Relaxed structures: R-3 MgPSe3(0001) on Fm-3m SnTe(100)

3 cells of MgPSe3(0001) on 5 of SnTe(100), with [1-210] along [001]; the film is strained by −0.9% and −4.6% in the plane and +2.0% along its normal. The learned potential PET-MAD placed the film on the substrate, for up to three pairs of terminations. DFT then relaxed up to 6 Å on each side of the interface, with the rest of the substrate held and the rest of the film rigid, and the same atoms of each slab alone.

The interface (18 Mg, 18 P, 54 Se, 35 Sn and 35 Te atoms), relaxed in r2SCAN+rVV10:
160
Lattice="4.4811 4.4811 0 -13.4432 8.9622 0 0 0 53.76" pbc="T T F"
Te -2.251 2.232 7.132
Te 2.231 2.232 7.132
Te -6.732 6.713 7.132
Te -2.251 6.714 7.132
Te -6.732 11.195 7.132
Sn 0 0.02 7.236
Sn -4.481 4.501 7.236
Sn 0 4.501 7.236
Sn -8.962 8.982 7.236
Sn -4.481 8.982 7.236
Sn -2.249 2.244 10.153
Sn 2.232 2.244 10.153
Te -4.497 4.472 10.219
Te -0.016 4.472 10.219
Te 4.465 4.472 10.219
Sn -6.73 6.725 10.153
Sn -2.249 6.725 10.153
Te -8.978 8.953 10.219
Te -4.497 8.953 10.219
Sn -6.73 11.206 10.153
Sn 0 0 13.453
Te -2.24 2.24 13.453
Te 2.24 2.241 13.453
Sn -4.481 4.481 13.453
Sn 0 4.481 13.453
Te -6.722 6.722 13.453
Te -2.241 6.722 13.453
Sn -8.962 8.962 13.453
Sn -4.481 8.962 13.453
Te -6.722 11.203 13.453
Te 0 0 16.621
Sn -2.24 2.24 16.621
Sn 2.24 2.241 16.621
Te -4.481 4.481 16.621
Te 0 4.481 16.621
Sn -6.722 6.722 16.621
Sn -2.241 6.722 16.621
Te -8.962 8.962 16.621
Te -4.481 8.962 16.621
Sn -6.722 11.203 16.621
Sn 0 0 19.79
Te -2.24 2.24 19.79
Te 2.24 2.241 19.79
Sn -4.481 4.481 19.79
Sn 0 4.481 19.79
Te -6.722 6.722 19.79
Te -2.241 6.722 19.79
Sn -8.962 8.962 19.79
Sn -4.481 8.962 19.79
Te -6.722 11.203 19.79
Te 0.03 0.028 23.038
Te -4.458 4.502 23.041
Te 0.037 4.515 23.038
Te -8.936 8.986 23.033
Te -4.444 8.996 23.039
Sn -2.229 2.235 23.07
Sn -6.706 6.712 23.073
Sn -2.23 6.708 23.062
Sn -11.198 11.187 23.068
Sn -6.717 11.184 23.072
Sn -4.516 4.383 26.023
Sn -0.043 4.385 26.022
Sn -9.014 8.865 26.013
Sn -4.512 8.852 26.021
Sn -8.993 13.328 26.017
Te -2.201 2.286 26.076
Te -2.214 6.737 26.074
Te -6.673 6.758 26.079
Te -11.167 11.225 26.086
Te -6.7 11.225 26.089
Se 0.597 1.875 29.507
Se -1.851 4.363 29.5
Se 1.581 5.37 29.547
Se -4.388 6.907 29.508
Se -0.866 7.872 29.517
Se -10.357 8.398 29.54
Se -6.858 9.338 29.512
Se -9.309 11.821 29.537
Se -7.857 5.836 29.556
P -2.363 6.386 30.128
P 3.608 4.875 30.165
P -8.341 7.868 30.167
Mg -3.356 2.9 31.261
Mg 0.128 3.878 31.266
Mg -5.839 5.388 31.257
Mg -4.863 8.873 31.289
Mg -10.832 10.377 31.273
Mg -7.327 11.354 31.266
P 3.619 4.888 32.391
P -2.35 6.391 32.36
P -8.332 7.883 32.394
Se -1.375 2.434 33.007
Se 2.132 3.411 33.026
Se -3.835 4.913 32.996
Se -0.335 5.868 32.997
Se -6.312 7.356 33.018
Se -2.857 8.409 33.001
Se -12.284 8.856 33.013
Se -8.836 9.909 33.013
Se -5.339 10.888 33.03
Se 0.679 1.985 36.358
Se -1.796 4.427 36.358
Se 1.701 5.411 36.361
Se -7.77 5.921 36.358
Se -4.274 6.904 36.361
Se -0.814 7.96 36.358
Se -10.249 8.398 36.361
Se -6.789 9.454 36.358
Se -9.264 11.896 36.358
P -3.283 2.95 36.991
P -4.777 8.925 36.991
P -10.752 10.418 36.991
Mg 0.202 3.949 38.119
Mg 3.693 4.947 38.089
Mg -5.773 5.443 38.119
Mg -2.282 6.441 38.089
Mg -8.257 7.934 38.089
Mg -7.267 11.418 38.119
P -3.279 2.96 39.216
P -4.773 8.934 39.216
P -10.748 10.428 39.216
Se -1.268 2.428 39.849
Se 2.194 3.487 39.845
Se -3.781 4.981 39.845
Se -0.286 5.964 39.846
Se -6.261 7.458 39.846
Se -2.762 8.403 39.849
Se -12.235 8.952 39.846
Se -8.737 9.896 39.849
Se -5.274 10.956 39.845
Se 0.78 1.983 43.176
Se -5.195 3.476 43.176
Se -1.751 4.522 43.172
Se 1.75 5.48 43.168
Se -7.725 6.016 43.172
Se -4.224 6.974 43.168
Se -10.199 8.468 43.168
Se -6.688 9.451 43.176
Se -9.219 11.99 43.172
P 0.266 4.002 43.806
P -5.708 5.495 43.806
P -7.202 11.47 43.806
Mg -0.726 0.525 44.916
Mg -3.211 3.01 44.909
Mg -2.22 6.5 44.916
Mg -8.194 7.993 44.916
Mg -4.704 8.984 44.909
Mg -10.679 10.478 44.909
P 0.277 4.012 46.028
P -5.698 5.505 46.028
P -7.192 11.48 46.028
Se -1.205 2.531 46.662
Se 2.295 3.493 46.658
Se -3.68 4.987 46.658
Se -0.236 6.031 46.659
Se -9.655 6.481 46.658
Se -6.211 7.524 46.659
Se -2.699 8.505 46.662
Se -12.186 9.018 46.659
Se -8.674 9.999 46.662

The strained slab of R-3 MgPSe3(0001) alone (18 Mg, 18 P and 54 Se atoms), relaxed in r2SCAN+rVV10:
90
Lattice="4.4811 4.4811 0 -13.4432 8.9622 0 0 0 30.24" pbc="T T F"
Se 0.627 1.88 6.554
Se -1.84 4.355 6.56
Se 1.606 5.401 6.561
Se -7.814 5.849 6.56
Se -4.37 6.895 6.56
Se -0.868 7.853 6.554
Se -10.343 8.39 6.561
Se -6.842 9.349 6.553
Se -9.308 11.825 6.56
P 3.625 4.883 7.185
P -2.352 6.375 7.185
P -8.325 7.869 7.185
Mg -3.346 2.9 8.304
Mg 0.148 3.888 8.293
Mg -5.826 5.381 8.292
Mg -4.84 8.875 8.304
Mg -10.814 10.37 8.305
Mg -7.319 11.357 8.292
P 3.636 4.893 9.415
P -2.34 6.386 9.414
P -8.315 7.881 9.414
Se -1.355 2.434 10.039
Se 2.147 3.417 10.047
Se -3.827 4.909 10.046
Se -0.322 5.865 10.043
Se -6.297 7.357 10.042
Se -2.848 8.409 10.038
Se -12.27 8.853 10.041
Se -8.822 9.903 10.038
Se -5.32 10.884 10.046
Se 0.691 1.98 13.376
Se -1.785 4.422 13.377
Se 1.712 5.405 13.38
Se -7.759 5.915 13.377
Se -4.263 6.899 13.38
Se -0.803 7.955 13.376
Se -10.238 8.393 13.38
Se -6.778 9.448 13.376
Se -9.253 11.89 13.377
P -3.272 2.945 14.01
P -4.766 8.919 14.01
P -10.74 10.413 14.01
Mg 0.213 3.944 15.137
Mg 3.704 4.942 15.107
Mg -5.762 5.438 15.137
Mg -2.271 6.435 15.107
Mg -8.246 7.929 15.107
Mg -7.256 11.412 15.137
P -3.268 2.954 16.234
P -4.762 8.929 16.234
P -10.736 10.423 16.234
Se -1.257 2.422 16.867
Se 2.205 3.482 16.863
Se -3.77 4.976 16.863
Se -0.275 5.959 16.865
Se -6.25 7.453 16.865
Se -2.751 8.397 16.867
Se -12.224 8.947 16.865
Se -8.726 9.891 16.867
Se -5.263 10.95 16.863
Se 0.791 1.977 20.194
Se -5.184 3.471 20.194
Se -1.739 4.517 20.191
Se 1.761 5.475 20.186
Se -7.714 6.01 20.191
Se -4.213 6.969 20.186
Se -10.188 8.463 20.186
Se -6.677 9.446 20.194
Se -9.208 11.985 20.191
P 0.277 3.997 20.824
P -5.697 5.49 20.824
P -7.191 11.465 20.824
Mg -0.715 0.52 21.934
Mg -3.2 3.004 21.928
Mg -2.208 6.494 21.934
Mg -8.183 7.988 21.934
Mg -4.693 8.979 21.928
Mg -10.668 10.473 21.928
P 0.288 4.006 23.046
P -5.687 5.5 23.046
P -7.181 11.475 23.046
Se -1.194 2.525 23.68
Se 2.306 3.488 23.677
Se -3.669 4.982 23.677
Se -0.225 6.025 23.677
Se -9.644 6.475 23.677
Se -6.2 7.519 23.677
Se -2.688 8.5 23.68
Se -12.175 9.013 23.677
Se -8.663 9.994 23.68
